Relaxed crystal structures

KCuSn3 (I4mm), no spin, relaxed in r2SCAN+rVV10:
{"group": "I4mm", "cell": {"a": 4.754, "c": 11.407}, "sites": [["K", "2a", 0, 0, 0], ["Cu", "2a", 0, 0, 0.3649], ["Sn", "2a", 0, 0, 0.5924], ["Sn", "4b", 0, 0.5, 0.2585]]}

Ti5AgSn3 (P63/mcm), relaxed in r2SCAN+rVV10:
{"group": "P6_3/mcm", "cell": {"a": 8.237, "c": 5.611}, "sites": [["Ti", "4d", "1/3", "2/3", 0], ["Ti", "6g", 0.2889, 0, 0.25], ["Ag", "2b", 0, 0, 0], ["Sn", "6g", 0.6257, 0, 0.25]]}

Hf5AgSn3 (P63/mcm), relaxed in r2SCAN+rVV10:
{"group": "P6_3/mcm", "cell": {"a": 8.601, "c": 5.834}, "sites": [["Hf", "4d", "1/3", "2/3", 0], ["Hf", "6g", 0.2843, 0, 0.25], ["Ag", "2b", 0, 0, 0], ["Sn", "6g", 0.6224, 0, 0.25]]}

Cs3AgSn4 (Pmmn), relaxed in r2SCAN+rVV10:
{"group": "Pmmn", "origin": 2, "cell": {"a": 7.457, "b": 13.589, "c": 6.715}, "sites": [["Cs", "2a", 0.25, 0.25, 0.0543], ["Cs", "4e", 0.25, 0.0114, 0.6649], ["Ag", "2b", 0.25, 0.75, 0.8114], ["Sn", "4e", 0.25, 0.6366, 0.1655], ["Sn", "4f", 0.544, 0.25, 0.5446]]}
